Relaxed structures from a DFT study of BuSH adsorbed on bare θ-TaN(0001), ending in Ta

They can include metastable forms and reference structures, such as a clean host or a free molecule. Learned potentials proposed many of the starting structures, and made any amorphous part.

A slab (C4H10N36STa48), relaxed in r2SCAN+rVV10 with the first 36 atoms held:
99
Lattice="10.1499 0 0 -5.0749 8.79 0 0 0 30" pbc="T T F"
Ta 0 0 5
Ta 5.075 0 5
Ta 2.537 1.465 5
Ta 7.612 1.465 5
Ta 0 2.93 5
Ta 5.075 2.93 5
Ta -2.537 4.395 5
Ta 2.537 4.395 5
Ta 0 5.86 5
Ta 5.075 5.86 5
Ta -2.537 7.325 5
Ta 2.537 7.325 5
N 3.383 0 6.44
N 8.458 0 6.44
N 0.846 1.465 6.44
N 5.921 1.465 6.44
N -1.692 2.93 6.44
N 3.383 2.93 6.44
N 0.846 4.395 6.44
N 5.921 4.395 6.44
N -1.692 5.86 6.44
N 3.383 5.86 6.44
N -4.229 7.325 6.44
N 0.846 7.325 6.44
Ta 0 0 7.88
Ta 5.075 0 7.88
Ta 2.537 1.465 7.88
Ta 7.612 1.465 7.88
Ta 0 2.93 7.88
Ta 5.075 2.93 7.88
Ta -2.537 4.395 7.88
Ta 2.537 4.395 7.88
Ta 0 5.86 7.88
Ta 5.075 5.86 7.88
Ta -2.537 7.325 7.88
Ta 2.537 7.325 7.88
N 3.382 0.001 9.322
N 8.46 -0.001 9.322
N 0.845 1.464 9.328
N 5.921 1.464 9.321
N -1.69 2.929 9.323
N 3.381 2.928 9.322
N 0.844 4.392 9.322
N 5.92 4.394 9.321
N -1.692 5.86 9.32
N 3.382 5.858 9.321
N -4.23 7.326 9.322
N 0.845 7.324 9.322
Ta 0.002 0 10.776
Ta 5.075 0.001 10.766
Ta 2.534 1.465 10.776
Ta 7.616 1.465 10.766
Ta 0.001 2.929 10.777
Ta 5.075 2.929 10.766
Ta -2.537 4.395 10.766
Ta 2.536 4.392 10.768
Ta -0.002 5.86 10.766
Ta 5.072 5.859 10.766
Ta -2.539 7.327 10.768
Ta 2.538 7.324 10.766
N 3.386 0.001 12.183
N 0.847 1.463 12.204
N 5.93 1.463 12.177
N 3.386 2.926 12.182
N 8.447 2.929 12.184
N 0.846 4.404 12.178
N 5.917 4.395 12.173
N -1.696 5.865 12.176
N 3.379 5.852 12.175
N 0.842 7.322 12.173
N 5.923 7.31 12.178
N 3.373 8.788 12.182
Ta 7.598 1.463 13.632
Ta 5.088 2.932 13.641
Ta 2.535 4.394 13.64
Ta 7.586 4.409 13.639
Ta -0.007 5.853 13.643
Ta 5.069 5.865 13.643
Ta -2.539 7.322 13.642
Ta 2.513 7.309 13.64
Ta 0.015 8.783 13.641
Ta 2.596 1.461 13.678
Ta -0.018 2.957 13.67
Ta 5.057 8.761 13.665
S -0.276 1.462 15.591
H 2.538 0.829 15.934
H 8.74 1.447 16.377
H 2.438 2.575 16.354
C 2.267 1.563 16.738
H 4.988 0.842 16.758
C 0.822 1.376 17.096
H 4.83 2.537 17.204
H 0.623 0.393 17.528
C 4.665 1.515 17.557
H 0.455 2.159 17.763
C 3.205 1.282 17.912
H 3.06 0.249 18.245
H 5.312 1.345 18.42
H 2.915 1.925 18.751

A slab (C4H10N36STa48), relaxed in r2SCAN+rVV10 with the first 36 atoms held:
99
Lattice="10.1499 0 0 -5.0749 8.79 0 0 0 30" pbc="T T F"
Ta 0 0 5
Ta 5.075 0 5
Ta 2.537 1.465 5
Ta 7.612 1.465 5
Ta 0 2.93 5
Ta 5.075 2.93 5
Ta -2.537 4.395 5
Ta 2.537 4.395 5
Ta 0 5.86 5
Ta 5.075 5.86 5
Ta -2.537 7.325 5
Ta 2.537 7.325 5
N 3.383 0 6.44
N 8.458 0 6.44
N 0.846 1.465 6.44
N 5.921 1.465 6.44
N -1.692 2.93 6.44
N 3.383 2.93 6.44
N 0.846 4.395 6.44
N 5.921 4.395 6.44
N -1.692 5.86 6.44
N 3.383 5.86 6.44
N -4.229 7.325 6.44
N 0.846 7.325 6.44
Ta 0 0 7.88
Ta 5.075 0 7.88
Ta 2.537 1.465 7.88
Ta 7.612 1.465 7.88
Ta 0 2.93 7.88
Ta 5.075 2.93 7.88
Ta -2.537 4.395 7.88
Ta 2.537 4.395 7.88
Ta 0 5.86 7.88
Ta 5.075 5.86 7.88
Ta -2.537 7.325 7.88
Ta 2.537 7.325 7.88
N 8.457 -0.001 9.321
N 0.845 1.465 9.32
N 5.92 1.463 9.321
N -1.693 2.931 9.322
N 3.382 2.929 9.321
N 0.844 4.395 9.322
N 5.923 4.395 9.323
N -1.692 5.859 9.328
N 3.383 5.859 9.321
N -4.227 7.324 9.322
N 0.844 7.323 9.322
N -1.693 8.787 9.322
Ta 0 0 10.766
Ta 2.536 1.465 10.766
Ta 7.61 1.464 10.766
Ta -0.001 2.932 10.768
Ta 5.076 2.929 10.766
Ta -2.536 4.395 10.777
Ta 2.538 4.396 10.766
Ta -0.004 5.859 10.775
Ta 5.078 5.86 10.766
Ta -2.536 7.324 10.776
Ta 2.537 7.324 10.766
Ta -0.001 8.788 10.768
N 3.385 0.01 12.177
N 8.454 0 12.173
N 0.842 1.47 12.175
N 5.917 1.458 12.176
N 3.38 2.927 12.173
N 8.459 2.916 12.179
N 0.85 4.395 12.181
N 5.911 4.394 12.184
N -1.691 5.857 12.204
N 3.393 5.858 12.177
N 0.847 7.321 12.184
N 5.909 7.324 12.182
Ta 10.124 0.014 13.639
Ta 2.533 1.458 13.643
Ta 7.606 1.47 13.643
Ta 0.001 2.926 13.641
Ta 5.051 2.914 13.64
Ta 2.554 4.388 13.641
Ta 5.06 5.86 13.632
Ta 2.55 7.328 13.641
Ta -0.004 8.788 13.642
Ta 7.597 4.364 13.671
Ta 0.058 5.856 13.676
Ta -2.558 7.35 13.665
S -2.807 5.862 15.593
H 0.045 6.388 15.937
H -0.156 4.651 16.366
H 6.211 5.883 16.381
C -0.27 5.673 16.742
H 2.493 6.164 16.749
C -1.704 5.943 17.095
H 2.202 4.506 17.262
H -1.853 6.947 17.499
C 2.119 5.551 17.574
H -2.105 5.198 17.785
C 0.681 5.91 17.915
H 0.617 6.96 18.221
H 2.778 5.703 18.431
H 0.337 5.314 18.767

A slab (C4H10N36STa48), relaxed in r2SCAN+rVV10 with the first 36 atoms held:
99
Lattice="10.1499 0 0 -5.0749 8.79 0 0 0 30" pbc="T T F"
Ta 0 0 5
Ta 5.075 0 5
Ta 2.537 1.465 5
Ta 7.612 1.465 5
Ta 0 2.93 5
Ta 5.075 2.93 5
Ta -2.537 4.395 5
Ta 2.537 4.395 5
Ta 0 5.86 5
Ta 5.075 5.86 5
Ta -2.537 7.325 5
Ta 2.537 7.325 5
N 3.383 0 6.44
N 8.458 0 6.44
N 0.846 1.465 6.44
N 5.921 1.465 6.44
N -1.692 2.93 6.44
N 3.383 2.93 6.44
N 0.846 4.395 6.44
N 5.921 4.395 6.44
N -1.692 5.86 6.44
N 3.383 5.86 6.44
N -4.229 7.325 6.44
N 0.846 7.325 6.44
Ta 0 0 7.88
Ta 5.075 0 7.88
Ta 2.537 1.465 7.88
Ta 7.612 1.465 7.88
Ta 0 2.93 7.88
Ta 5.075 2.93 7.88
Ta -2.537 4.395 7.88
Ta 2.537 4.395 7.88
Ta 0 5.86 7.88
Ta 5.075 5.86 7.88
Ta -2.537 7.325 7.88
Ta 2.537 7.325 7.88
N 8.46 -0.001 9.323
N 0.844 1.464 9.326
N 5.921 1.464 9.322
N -1.69 2.929 9.323
N 3.383 2.929 9.321
N 0.844 4.392 9.322
N 5.92 4.394 9.322
N -1.692 5.86 9.321
N 3.382 5.858 9.321
N -4.231 7.327 9.323
N 0.845 7.324 9.322
N -1.692 8.789 9.321
Ta 0 0 10.778
Ta 5.077 0 10.767
Ta 2.535 1.465 10.769
Ta 7.615 1.465 10.769
Ta 0 2.929 10.774
Ta 5.076 2.93 10.767
Ta -2.537 4.395 10.767
Ta 2.537 4.394 10.768
Ta -0.002 5.861 10.766
Ta 5.073 5.859 10.767
Ta -2.538 7.326 10.769
Ta 2.539 7.325 10.768
N 8.449 0 12.187
N 0.843 1.462 12.197
N 5.928 1.463 12.18
N 3.388 2.928 12.175
N 8.446 2.929 12.184
N 0.847 4.404 12.176
N 5.917 4.396 12.177
N -1.695 5.864 12.177
N 3.379 5.853 12.177
N 0.843 7.322 12.176
N 5.922 7.313 12.181
N -1.686 8.788 12.175
Ta 2.593 1.46 13.636
Ta 7.596 1.467 13.638
Ta 5.083 2.929 13.648
Ta 2.534 4.388 13.645
Ta 7.589 4.409 13.64
Ta -0.004 5.849 13.64
Ta 5.069 5.868 13.643
Ta -2.538 7.327 13.648
Ta 2.515 7.309 13.643
Ta 0.01 8.787 13.647
Ta -0.014 2.955 13.663
Ta 5.066 8.765 13.677
S -0.132 1.48 15.623
H 8.944 1.515 16.48
H 1.911 3.513 16.523
H 1.992 1.065 16.588
C 1.119 1.59 16.991
H -0.505 3.878 17.036
H 1.093 5.761 17.286
C 1.435 3.019 17.381
H 0.698 1 17.809
C 0.244 3.851 17.836
H 2.196 2.982 18.17
C 0.655 5.28 18.165
H -0.201 5.878 18.479
H -0.235 3.379 18.702
H 1.399 5.304 18.965

A slab (C4H10N36STa48), relaxed in r2SCAN+rVV10 with the first 36 atoms held:
99
Lattice="10.1499 0 0 -5.0749 8.79 0 0 0 30" pbc="T T F"
Ta 0 0 5
Ta 5.075 0 5
Ta 2.537 1.465 5
Ta 7.612 1.465 5
Ta 0 2.93 5
Ta 5.075 2.93 5
Ta -2.537 4.395 5
Ta 2.537 4.395 5
Ta 0 5.86 5
Ta 5.075 5.86 5
Ta -2.537 7.325 5
Ta 2.537 7.325 5
N 3.383 0 6.44
N 8.458 0 6.44
N 0.846 1.465 6.44
N 5.921 1.465 6.44
N -1.692 2.93 6.44
N 3.383 2.93 6.44
N 0.846 4.395 6.44
N 5.921 4.395 6.44
N -1.692 5.86 6.44
N 3.383 5.86 6.44
N -4.229 7.325 6.44
N 0.846 7.325 6.44
Ta 0 0 7.88
Ta 5.075 0 7.88
Ta 2.537 1.465 7.88
Ta 7.612 1.465 7.88
Ta 0 2.93 7.88
Ta 5.075 2.93 7.88
Ta -2.537 4.395 7.88
Ta 2.537 4.395 7.88
Ta 0 5.86 7.88
Ta 5.075 5.86 7.88
Ta -2.537 7.325 7.88
Ta 2.537 7.325 7.88
N 8.457 0 9.322
N 0.846 1.464 9.322
N 5.92 1.466 9.323
N 3.385 2.929 9.322
N 8.456 2.93 9.323
N 0.846 4.394 9.321
N 5.921 4.393 9.326
N -1.693 5.857 9.322
N 3.383 5.859 9.321
N 0.845 7.324 9.322
N 5.92 7.324 9.321
N -1.692 8.788 9.321
Ta -0.001 0.001 10.767
Ta 5.075 0.001 10.768
Ta 2.538 1.463 10.767
Ta 7.611 1.467 10.769
Ta 0 2.931 10.767
Ta 5.075 2.93 10.777
Ta 2.539 4.395 10.768
Ta 7.612 4.394 10.775
Ta 0.001 5.859 10.766
Ta 5.076 5.857 10.769
Ta -2.538 7.324 10.767
Ta 2.537 7.326 10.767
N 8.453 0.005 12.181
N 0.848 1.462 12.177
N 5.926 1.456 12.187
N 3.371 2.925 12.18
N 8.463 2.918 12.185
N 0.851 4.393 12.177
N 5.921 4.391 12.196
N -1.684 5.866 12.177
N 3.379 5.864 12.175
N 0.844 7.321 12.176
N 5.917 7.327 12.175
N -1.695 8.784 12.176
Ta 10.146 0.003 13.648
Ta 2.547 1.466 13.642
Ta 7.621 1.45 13.639
Ta 0.022 2.915 13.642
Ta 2.537 4.396 13.646
Ta -0.009 5.852 13.641
Ta 5.045 5.904 13.637
Ta -2.541 7.321 13.643
Ta 2.531 7.331 13.646
Ta -0.001 8.764 13.643
Ta 5.056 2.908 13.674
Ta -2.508 4.397 13.668
S 6.365 3.637 15.619
H 5.169 5.554 16.295
H 6.883 2.779 16.56
C 5.753 4.83 16.881
H -2.578 5.946 16.918
H -3.72 8.201 17.237
H 4.834 7.487 17.431
H 5.059 4.28 17.523
C 6.887 5.483 17.64
C -4.399 7.748 17.965
H -2.692 4.712 18.169
C -3.754 6.539 18.633
H -4.657 8.51 18.702
H -2.895 6.868 19.225
H 5.694 6.08 19.339

A slab (C4H10N36STa48), relaxed in r2SCAN+rVV10 with the first 36 atoms held:
99
Lattice="10.1499 0 0 -5.0749 8.79 0 0 0 30" pbc="T T F"
Ta 0 0 5
Ta 5.075 0 5
Ta 2.537 1.465 5
Ta 7.612 1.465 5
Ta 0 2.93 5
Ta 5.075 2.93 5
Ta -2.537 4.395 5
Ta 2.537 4.395 5
Ta 0 5.86 5
Ta 5.075 5.86 5
Ta -2.537 7.325 5
Ta 2.537 7.325 5
N 3.383 0 6.44
N 8.458 0 6.44
N 0.846 1.465 6.44
N 5.921 1.465 6.44
N -1.692 2.93 6.44
N 3.383 2.93 6.44
N 0.846 4.395 6.44
N 5.921 4.395 6.44
N -1.692 5.86 6.44
N 3.383 5.86 6.44
N -4.229 7.325 6.44
N 0.846 7.325 6.44
Ta 0 0 7.88
Ta 5.075 0 7.88
Ta 2.537 1.465 7.88
Ta 7.612 1.465 7.88
Ta 0 2.93 7.88
Ta 5.075 2.93 7.88
Ta -2.537 4.395 7.88
Ta 2.537 4.395 7.88
Ta 0 5.86 7.88
Ta 5.075 5.86 7.88
Ta -2.537 7.325 7.88
Ta 2.537 7.325 7.88
N 0.847 1.463 9.322
N 5.918 1.461 9.322
N -1.692 2.933 9.318
N 3.381 2.928 9.322
N 0.845 4.396 9.32
N 5.921 4.395 9.322
N -1.692 5.861 9.329
N 3.379 5.86 9.319
N -4.225 7.325 9.325
N 0.844 7.324 9.326
N -1.69 8.785 9.325
N 3.382 8.789 9.323
Ta 2.539 1.458 10.766
Ta 7.61 1.468 10.761
Ta 0.002 2.932 10.76
Ta 5.073 2.929 10.762
Ta -2.537 4.399 10.77
Ta 2.534 4.394 10.763
Ta 0.001 5.856 10.778
Ta 5.071 5.863 10.762
Ta -2.532 7.322 10.786
Ta 2.533 7.325 10.767
Ta 0 8.787 10.775
Ta 5.074 8.787 10.766
N 8.457 0.004 12.186
N 0.849 1.457 12.171
N 5.916 1.465 12.182
N -1.684 2.948 12.159
N 3.376 2.924 12.182
N 0.864 4.373 12.167
N 5.899 4.398 12.172
N -1.7 5.855 12.222
N 3.357 5.859 12.168
N 0.856 7.322 12.2
N 5.917 7.322 12.191
N -1.689 8.781 12.198
Ta 0.029 0.039 13.637
Ta 2.568 1.422 13.645
Ta 7.657 1.554 13.611
Ta 0.01 2.899 13.627
Ta 5.057 2.933 13.628
Ta 4.985 5.859 13.597
Ta 5.107 0.015 13.666
Ta 2.542 4.347 13.665
Ta 7.572 4.346 13.667
Ta 0.049 5.813 13.684
Ta -2.554 7.332 13.688
Ta 2.554 7.361 13.684
H 6.564 5.881 14.522
H 6.86 0.211 14.593
C 0.861 7.21 15.126
S -1.583 5.678 15.455
H 0.089 7.944 15.554
H 1.783 4.346 15.745
H 3.032 7.14 15.684
H 3.509 4.756 16.205
C 1.967 7.172 16.157
C 2.476 4.685 16.559
H 1.993 8.114 16.709
C 1.974 5.991 17.138
H 2.435 3.863 17.276
H 0.953 5.868 17.514
H 2.602 6.264 17.99

A slab (C4H10N36STa48), relaxed in rev-vdW-DF2 with the first 36 atoms held:
99
Lattice="10.1844 0 0 -5.0922 8.8199 0 0 0 30.102" pbc="T T F"
Ta 0 0 5.017
Ta 5.092 0 5.017
Ta 2.546 1.47 5.017
Ta 7.638 1.47 5.017
Ta 0 2.94 5.017
Ta 5.092 2.94 5.017
Ta -2.546 4.41 5.017
Ta 2.546 4.41 5.017
Ta 0 5.88 5.017
Ta 5.092 5.88 5.017
Ta -2.546 7.35 5.017
Ta 2.546 7.35 5.017
N 3.394 0 6.462
N 8.487 0 6.462
N 0.849 1.47 6.462
N 5.941 1.47 6.462
N -1.698 2.94 6.462
N 3.395 2.94 6.462
N 0.849 4.41 6.462
N 5.941 4.41 6.462
N -1.698 5.88 6.462
N 3.394 5.88 6.462
N -4.243 7.35 6.462
N 0.849 7.35 6.462
Ta 0 0 7.907
Ta 5.092 0 7.907
Ta 2.546 1.47 7.907
Ta 7.638 1.47 7.907
Ta 0 2.94 7.907
Ta 5.092 2.94 7.907
Ta -2.546 4.41 7.907
Ta 2.546 4.41 7.907
Ta 0 5.88 7.907
Ta 5.092 5.88 7.907
Ta -2.546 7.35 7.907
Ta 2.546 7.35 7.907
N 8.486 0 9.353
N 0.848 1.47 9.353
N 5.94 1.469 9.353
N -1.699 2.942 9.354
N 3.394 2.939 9.353
N 0.847 4.41 9.354
N 5.943 4.41 9.355
N -1.698 5.879 9.359
N 3.395 5.88 9.353
N -4.242 7.349 9.354
N 0.847 7.349 9.354
N -1.699 8.817 9.354
Ta 0 0.001 10.802
Ta 2.545 1.47 10.802
Ta 7.636 1.469 10.802
Ta -0.001 2.942 10.804
Ta 5.093 2.939 10.803
Ta -2.545 4.41 10.813
Ta 2.546 4.41 10.802
Ta -0.004 5.88 10.81
Ta 5.095 5.88 10.803
Ta -2.546 7.349 10.812
Ta 2.545 7.35 10.802
Ta -0.001 8.818 10.804
N 3.395 0.009 12.22
N 8.483 0.001 12.216
N 0.845 1.475 12.217
N 5.938 1.463 12.218
N 3.391 2.937 12.215
N 8.487 2.928 12.221
N 0.853 4.409 12.222
N 5.931 4.409 12.228
N -1.697 5.878 12.246
N 3.403 5.878 12.218
N 0.85 7.348 12.224
N 5.929 7.349 12.227
Ta 10.159 0.012 13.683
Ta 2.541 1.464 13.686
Ta 7.633 1.476 13.686
Ta 0.003 2.938 13.684
Ta 5.069 2.926 13.684
Ta 2.558 4.403 13.684
Ta 7.627 4.38 13.715
Ta 0.052 5.877 13.709
Ta 5.069 5.881 13.676
Ta -2.563 7.375 13.709
Ta 2.556 7.354 13.684
Ta -0.003 8.817 13.686
S -2.821 5.883 15.647
H 0.05 6.334 16.009
H 6.213 5.907 16.434
H -0.193 4.617 16.516
H 2.494 6.044 16.849
C -0.291 5.663 16.852
C -1.725 5.978 17.175
H 2.145 4.431 17.495
H -1.861 7.004 17.549
C 2.092 5.507 17.723
H -2.164 5.257 17.881
C 0.659 5.938 18.024
H 0.629 7.014 18.266
H 2.755 5.708 18.578
H 0.285 5.405 18.915

A slab (C4H10N36STa48), relaxed in vdW-DF2 with the first 36 atoms held:
99
Lattice="10.427 0 0 -5.2135 9.03 0 0 0 30.819" pbc="T T F"
Ta 0 0 5.137
Ta 5.214 0 5.137
Ta 2.606 1.505 5.137
Ta 7.82 1.505 5.137
Ta 0 3.01 5.137
Ta 5.214 3.01 5.137
Ta -2.606 4.515 5.137
Ta 2.606 4.515 5.137
Ta 0 6.02 5.137
Ta 5.213 6.02 5.137
Ta -2.606 7.525 5.137
Ta 2.606 7.525 5.137
N 3.475 0 6.616
N 8.689 0 6.616
N 0.869 1.505 6.616
N 6.083 1.505 6.616
N -1.738 3.01 6.616
N 3.475 3.01 6.616
N 0.869 4.515 6.616
N 6.083 4.515 6.616
N -1.738 6.02 6.616
N 3.475 6.02 6.616
N -4.345 7.525 6.616
N 0.869 7.525 6.616
Ta 0 0 8.095
Ta 5.214 0 8.095
Ta 2.606 1.505 8.095
Ta 7.82 1.505 8.095
Ta 0 3.01 8.095
Ta 5.214 3.01 8.095
Ta -2.606 4.515 8.095
Ta 2.606 4.515 8.095
Ta 0 6.02 8.095
Ta 5.213 6.02 8.095
Ta -2.606 7.525 8.095
Ta 2.606 7.525 8.095
N 8.688 0 9.575
N 0.868 1.505 9.575
N 6.082 1.503 9.575
N -1.74 3.012 9.577
N 3.475 3.009 9.575
N 0.868 4.514 9.575
N 6.085 4.514 9.578
N -1.739 6.019 9.582
N 3.476 6.019 9.575
N -4.342 7.524 9.577
N 0.867 7.524 9.575
N -1.739 9.026 9.577
Ta 0.001 0.001 11.061
Ta 2.605 1.505 11.061
Ta 7.818 1.505 11.061
Ta -0.002 3.012 11.062
Ta 5.215 3.009 11.062
Ta -2.607 4.517 11.075
Ta 2.608 4.514 11.058
Ta -0.004 6.02 11.066
Ta 5.219 6.02 11.061
Ta -2.607 7.523 11.074
Ta 2.607 7.526 11.059
Ta -0.002 9.028 11.063
N 3.473 0.004 12.507
N 8.686 0.001 12.499
N 0.865 1.509 12.499
N 6.079 1.498 12.5
N 3.473 3.006 12.498
N 8.685 3.003 12.509
N 0.874 4.514 12.498
N 6.075 4.513 12.513
N -1.741 6.018 12.53
N 3.486 6.018 12.497
N 0.872 7.522 12.501
N 6.073 7.525 12.511
Ta 10.4 0.011 14.014
Ta 2.603 1.492 14.018
Ta 7.816 1.516 14.017
Ta 0.005 3.008 14.018
Ta 5.188 2.997 14.016
Ta 2.617 4.505 14.014
Ta 0.067 6.016 14.021
Ta 5.172 6.019 14.002
Ta 2.615 7.53 14.016
Ta 0 9.027 14.02
Ta 7.812 4.481 14.069
Ta -2.623 7.554 14.063
S -2.839 6.028 16.082
H 0.103 6.263 16.595
H 6.438 6.056 16.849
H -0.268 4.665 17.258
C -0.315 5.736 17.473
H 2.489 6.083 17.589
C -1.753 6.166 17.685
H -1.843 7.218 17.963
H 2.086 4.521 18.305
H -2.278 5.538 18.407
C 2.045 5.603 18.465
C 0.594 6.076 18.679
H 0.577 7.159 18.844
H 2.663 5.841 19.333
H 0.181 5.613 19.582

A slab (C4H10N36STa48), relaxed in rev-vdW-DF2 with the first 36 atoms held:
99
Lattice="10.1844 0 0 -5.0922 8.8199 0 0 0 30.102" pbc="T T F"
Ta 0 0 5.017
Ta 5.092 0 5.017
Ta 2.546 1.47 5.017
Ta 7.638 1.47 5.017
Ta 0 2.94 5.017
Ta 5.092 2.94 5.017
Ta -2.546 4.41 5.017
Ta 2.546 4.41 5.017
Ta 0 5.88 5.017
Ta 5.092 5.88 5.017
Ta -2.546 7.35 5.017
Ta 2.546 7.35 5.017
N 3.394 0 6.462
N 8.487 0 6.462
N 0.849 1.47 6.462
N 5.941 1.47 6.462
N -1.698 2.94 6.462
N 3.395 2.94 6.462
N 0.849 4.41 6.462
N 5.941 4.41 6.462
N -1.698 5.88 6.462
N 3.394 5.88 6.462
N -4.243 7.35 6.462
N 0.849 7.35 6.462
Ta 0 0 7.907
Ta 5.092 0 7.907
Ta 2.546 1.47 7.907
Ta 7.638 1.47 7.907
Ta 0 2.94 7.907
Ta 5.092 2.94 7.907
Ta -2.546 4.41 7.907
Ta 2.546 4.41 7.907
Ta 0 5.88 7.907
Ta 5.092 5.88 7.907
Ta -2.546 7.35 7.907
Ta 2.546 7.35 7.907
N 8.486 -0.001 9.355
N 0.85 1.469 9.354
N 5.939 1.466 9.355
N -1.697 2.943 9.35
N 3.393 2.938 9.354
N 0.848 4.411 9.351
N 5.941 4.41 9.354
N -1.698 5.882 9.36
N 3.391 5.881 9.351
N 0.847 7.349 9.357
N -4.239 7.35 9.357
N -1.696 8.815 9.356
Ta 2.549 1.463 10.804
Ta 7.637 1.473 10.799
Ta 0.002 2.943 10.797
Ta 5.091 2.939 10.799
Ta -2.546 4.414 10.805
Ta 2.544 4.41 10.798
Ta 0 5.877 10.811
Ta 5.088 5.884 10.799
Ta -2.541 7.347 10.822
Ta 2.542 7.351 10.803
Ta 0.001 8.817 10.811
Ta 5.092 8.818 10.804
N 8.486 0.002 12.227
N 0.853 1.464 12.213
N 5.937 1.468 12.224
N 3.388 2.936 12.221
N -1.688 2.961 12.201
N 0.867 4.389 12.207
N 5.92 4.413 12.212
N 3.366 5.881 12.209
N 0.86 7.347 12.24
N 5.938 7.347 12.232
N -1.692 8.809 12.241
N -1.704 5.875 12.261
Ta 5.008 5.878 13.64
Ta 0.026 0.039 13.681
Ta 5.128 0.015 13.706
Ta 2.575 1.429 13.691
Ta 7.684 1.553 13.655
Ta 0.016 2.912 13.672
Ta 5.075 2.946 13.674
Ta 2.555 4.365 13.699
Ta 7.596 4.362 13.707
Ta 0.051 5.829 13.717
Ta -2.562 7.351 13.729
Ta 2.558 7.384 13.726
H 6.58 5.917 14.606
H 6.87 0.223 14.664
C 0.86 7.232 15.173
S -1.575 5.685 15.503
H 0.059 7.947 15.599
H 1.858 4.364 15.834
H 3.03 7.168 15.758
C 1.959 7.205 16.221
H 3.554 4.811 16.383
C 2.5 4.726 16.687
H 1.975 8.162 16.765
C 1.944 6.034 17.223
H 2.427 3.907 17.418
H 0.904 5.896 17.562
H 2.534 6.336 18.104

A slab (C4H10N36STa48), relaxed in vdW-DF2 with the first 36 atoms held:
99
Lattice="10.427 0 0 -5.2135 9.03 0 0 0 30.819" pbc="T T F"
Ta 0 0 5.137
Ta 5.214 0 5.137
Ta 2.606 1.505 5.137
Ta 7.82 1.505 5.137
Ta 0 3.01 5.137
Ta 5.214 3.01 5.137
Ta -2.606 4.515 5.137
Ta 2.606 4.515 5.137
Ta 0 6.02 5.137
Ta 5.213 6.02 5.137
Ta -2.606 7.525 5.137
Ta 2.606 7.525 5.137
N 3.475 0 6.616
N 8.689 0 6.616
N 0.869 1.505 6.616
N 6.083 1.505 6.616
N -1.738 3.01 6.616
N 3.475 3.01 6.616
N 0.869 4.515 6.616
N 6.083 4.515 6.616
N -1.738 6.02 6.616
N 3.475 6.02 6.616
N -4.345 7.525 6.616
N 0.869 7.525 6.616
Ta 0 0 8.095
Ta 5.214 0 8.095
Ta 2.606 1.505 8.095
Ta 7.82 1.505 8.095
Ta 0 3.01 8.095
Ta 5.214 3.01 8.095
Ta -2.606 4.515 8.095
Ta 2.606 4.515 8.095
Ta 0 6.02 8.095
Ta 5.213 6.02 8.095
Ta -2.606 7.525 8.095
Ta 2.606 7.525 8.095
N 0.871 1.504 9.576
N 6.08 1.5 9.577
N -1.738 3.013 9.572
N 3.475 3.007 9.575
N 0.866 4.517 9.574
N 6.084 4.515 9.577
N -1.738 6.022 9.585
N 3.472 6.021 9.571
N -4.34 7.524 9.579
N 0.867 7.524 9.582
N -1.736 9.024 9.579
N 3.474 9.029 9.578
Ta 2.61 1.499 11.06
Ta 7.818 1.506 11.057
Ta 0.001 3.014 11.055
Ta 5.213 3.007 11.057
Ta -2.606 4.519 11.066
Ta 2.604 4.516 11.053
Ta 0 6.017 11.077
Ta 5.214 6.024 11.055
Ta -2.6 7.521 11.082
Ta 2.603 7.527 11.063
Ta -5.213 9.029 11.06
Ta 0.001 9.026 11.073
N 8.687 0.001 12.51
N 0.873 1.5 12.493
N 6.077 1.501 12.509
N -1.734 3.027 12.483
N 3.471 3.005 12.495
N 0.884 4.498 12.488
N 6.064 4.513 12.496
N 3.456 6.025 12.482
N 0.886 7.52 12.536
N 6.079 7.527 12.512
N -1.734 9.021 12.525
N -1.742 6.014 12.555
Ta 0.028 0.029 14.007
Ta 5.245 0.037 14.04
Ta 2.642 1.46 14.02
Ta 7.888 1.611 13.986
Ta 0.037 2.968 14.004
Ta 5.2 3.022 14.005
Ta 2.617 4.456 14.001
Ta 7.787 4.453 14.044
Ta 5.074 6.018 13.971
Ta 0.06 5.962 14.086
Ta -2.626 7.552 14.059
Ta 2.61 7.556 14.056
H 6.738 6.044 14.781
H 7.057 0.225 14.929
C 0.89 7.395 15.556
S -1.651 5.83 15.874
H 0.053 8.058 15.933
H 2.971 7.291 16.344
H 1.971 4.525 16.652
C 1.918 7.419 16.713
H 1.91 8.415 17.163
H 3.458 5.079 17.452
C 2.375 4.989 17.563
C 1.723 6.352 17.835
H 0.65 6.23 18.011
H 2.174 4.288 18.377
H 2.152 6.767 18.753
